Relaxed structures: Fm-3m BaF2(111) on Pmna PdP2O6(210)

4 cells of BaF2(111) on 1 of PdP2O6(210), with [10-1] along [001]; the film is strained by +2.1% and −4.7% in the plane and +1.4% along its normal. The learned potential PET-MAD placed the film on the substrate, for up to three pairs of terminations. DFT then relaxed up to 6 Å on each side of the interface, with the rest of the substrate held and the rest of the film rigid, and the same atoms of each slab alone.

The interface (24 Ba, 48 F, 60 O, 20 P and 10 Pd atoms), relaxed in r2SCAN+rVV10:
162
Lattice="4.148 0 0 0 15.3867 0 0 0 53.76" pbc="T T F"
O 3.645 0.174 7.432
O 2.579 7.865 7.435
O 1.21 1.699 8.607
O 0.873 9.397 8.612
P 0.17 0.472 8.686
P 1.909 8.164 8.691
O 2.873 3.456 9.205
O 3.355 11.147 9.222
Pd 1.98 5.273 9.283
Pd 0.106 12.961 9.29
O 1.133 7.055 9.415
O 0.948 14.748 9.406
P 2.225 2.192 9.722
P 4.006 9.881 9.729
O 3.31 1.06 9.829
O 2.922 8.748 9.831
O 1.461 2.266 11.021
O 0.624 9.95 11.028
O 2.866 5.66 11.064
O 3.357 13.361 11.061
P 2.071 5.676 12.339
O 1.04 6.885 12.333
P 0.002 13.37 12.338
O 1.033 14.577 12.333
O 1.304 4.465 12.768
O 0.77 12.159 12.76
Pd 2.12 2.647 12.863
Pd 4.107 10.338 12.864
O 2.841 0.791 13.044
O 3.381 8.484 13.044
O 3.111 6.07 13.481
P 0 7.276 13.475
O 3.111 13.763 13.481
P 2.074 14.969 13.475
O 2.841 3.107 14.69
O 3.381 10.8 14.69
O 0.767 7.267 14.758
O 1.307 14.96 14.758
P 2.074 3.097 15.973
O 1.037 4.303 15.967
P 0 10.791 15.973
O 1.037 11.997 15.967
O 1.307 1.889 16.403
O 0.767 9.583 16.403
Pd 2.074 0.05 16.54
Pd 0 7.743 16.54
O 3.381 5.903 16.677
O 2.841 13.596 16.677
O 3.111 3.489 17.113
P 0 4.695 17.108
O 3.111 11.182 17.113
P 2.074 12.389 17.108
O 2.841 0.526 18.322
O 3.381 8.219 18.322
O 0.767 4.686 18.39
O 1.307 12.379 18.39
P 2.074 0.516 19.605
O 1.037 1.723 19.599
P 0 8.21 19.605
O 1.037 9.416 19.599
O 0.76 6.998 20.051
O 1.314 14.691 20.051
Pd 0.003 5.147 20.182
Pd 2.071 12.841 20.182
O 3.362 3.321 20.268
O 2.861 11.014 20.267
P 4.139 2.126 20.73
P 2.083 9.82 20.729
O 3.113 0.91 20.751
O 3.109 8.603 20.751
O 0.757 2.169 22.018
O 3.415 5.535 22.011
O 1.317 9.864 22.017
O 2.806 13.228 22.011
O 1.087 6.733 23.238
O 0.986 14.426 23.237
P 0.033 5.543 23.297
P 2.038 13.236 23.297
O 3.277 0.66 23.693
O 2.942 8.355 23.693
Pd 4.033 2.492 23.785
O 0.73 4.324 23.811
Pd 2.185 10.186 23.785
O 1.341 12.018 23.812
P 2.133 7.254 24.322
P 4.087 14.946 24.322
O 3.154 6.01 24.439
O 3.066 13.702 24.439
F 3.245 2.656 25.598
F 2.966 10.35 25.601
O 1.522 7.45 25.658
O 0.551 15.142 25.657
F 1.074 4.597 26.843
F 0.981 12.291 26.844
Ba 1.104 2.121 27.311
Ba 0.954 9.814 27.311
Ba 3.144 5.818 27.465
Ba 3.058 13.513 27.463
F 3.166 3.271 28.379
F 1.011 7.343 28.38
F 3.038 10.966 28.379
F 1.042 15.037 28.381
F 1.049 2.041 30.053
F 3.098 5.863 30.077
F 1.006 9.734 30.053
F 3.103 13.556 30.076
Ba 3.112 3.341 31.023
Ba 1.026 7.218 31.016
Ba 3.09 11.035 31.022
Ba 1.027 14.911 31.016
F 3.101 0.841 31.951
F 1.027 4.688 31.951
F 3.101 8.534 31.951
F 1.027 12.381 31.951
F 3.102 3.328 33.705
F 1.028 7.175 33.705
F 3.102 11.021 33.705
F 1.028 14.868 33.705
Ba 3.101 0.803 34.63
Ba 1.027 4.649 34.63
Ba 3.101 8.496 34.63
Ba 1.027 12.343 34.63
F 1.027 2.123 35.553
F 3.101 5.97 35.553
F 1.027 9.816 35.553
F 3.101 13.663 35.553
F 3.102 0.764 37.307
F 1.028 4.61 37.307
F 3.102 8.457 37.307
F 1.028 12.304 37.307
Ba 1.027 2.085 38.232
Ba 3.101 5.932 38.232
Ba 1.027 9.778 38.232
Ba 3.101 13.625 38.232
F 3.101 3.405 39.156
F 1.027 7.252 39.156
F 3.101 11.099 39.156
F 1.027 14.945 39.156
F 1.028 2.046 40.909
F 3.102 5.892 40.909
F 1.028 9.739 40.909
F 3.102 13.586 40.909
Ba 3.098 3.377 41.845
Ba 1.024 7.224 41.845
Ba 3.098 11.071 41.845
Ba 1.024 14.917 41.845
F 3.101 0.861 42.788
F 1.027 4.707 42.788
F 3.101 8.554 42.788
F 1.027 12.401 42.788
F 3.103 3.348 44.5
F 1.028 7.194 44.5
F 3.103 11.041 44.5
F 1.028 14.888 44.5
Ba 3.1 0.822 45.446
Ba 1.026 4.669 45.446
Ba 3.1 8.515 45.446
Ba 1.026 12.362 45.446
F 1.029 2.136 46.314
F 3.103 5.983 46.314
F 1.029 9.829 46.314
F 3.103 13.676 46.314

The strained slab of Fm-3m BaF2(111) alone (24 Ba and 48 F atoms), relaxed in r2SCAN+rVV10:
72
Lattice="4.148 0 0 0 15.3867 0 0 0 33.6" pbc="T T F"
F 3.1 0.75 6.918
F 1.024 4.597 6.919
F 3.097 8.443 6.92
F 1.026 12.289 6.922
Ba 1.023 2.059 7.787
Ba 3.095 5.905 7.786
Ba 1.019 9.751 7.79
Ba 3.097 13.599 7.787
F 3.098 3.384 8.731
F 1.023 7.231 8.732
F 3.098 11.078 8.732
F 1.025 14.926 8.731
F 1.026 2.034 10.442
F 3.099 5.88 10.442
F 1.026 9.727 10.441
F 3.101 13.574 10.442
Ba 3.099 3.36 11.385
Ba 1.025 7.206 11.385
Ba 3.099 11.053 11.386
Ba 1.025 14.9 11.386
F 3.099 0.847 12.319
F 1.026 4.694 12.319
F 3.099 8.541 12.319
F 1.026 12.387 12.319
F 3.101 3.335 14.073
F 1.027 7.181 14.073
F 3.101 11.028 14.073
F 1.027 14.875 14.073
Ba 3.1 0.809 14.998
Ba 1.026 4.656 14.998
Ba 3.1 8.503 14.998
Ba 1.026 12.349 14.998
F 1.026 2.13 15.922
F 3.099 5.976 15.922
F 1.026 9.823 15.922
F 3.099 13.67 15.922
F 3.101 0.77 17.675
F 1.027 4.617 17.675
F 3.101 8.464 17.675
F 1.027 12.31 17.675
Ba 1.026 2.092 18.6
Ba 3.1 5.938 18.6
Ba 1.026 9.785 18.6
Ba 3.1 13.632 18.6
F 3.099 3.412 19.524
F 1.026 7.259 19.524
F 3.099 11.105 19.524
F 1.026 14.952 19.524
F 1.027 2.053 21.277
F 3.101 5.899 21.277
F 1.027 9.746 21.277
F 3.101 13.592 21.277
Ba 3.096 3.384 22.213
Ba 1.022 7.231 22.213
Ba 3.096 11.078 22.213
Ba 1.022 14.924 22.213
F 3.1 0.867 23.156
F 1.026 4.714 23.156
F 3.1 8.561 23.156
F 1.026 12.407 23.156
F 3.101 3.354 24.868
F 1.027 7.201 24.868
F 3.101 11.048 24.868
F 1.027 14.894 24.868
Ba 3.099 0.829 25.814
Ba 1.025 4.675 25.814
Ba 3.099 8.522 25.814
Ba 1.025 12.369 25.814
F 1.028 2.143 26.682
F 3.102 5.989 26.682
F 1.028 9.836 26.682
F 3.102 13.683 26.682
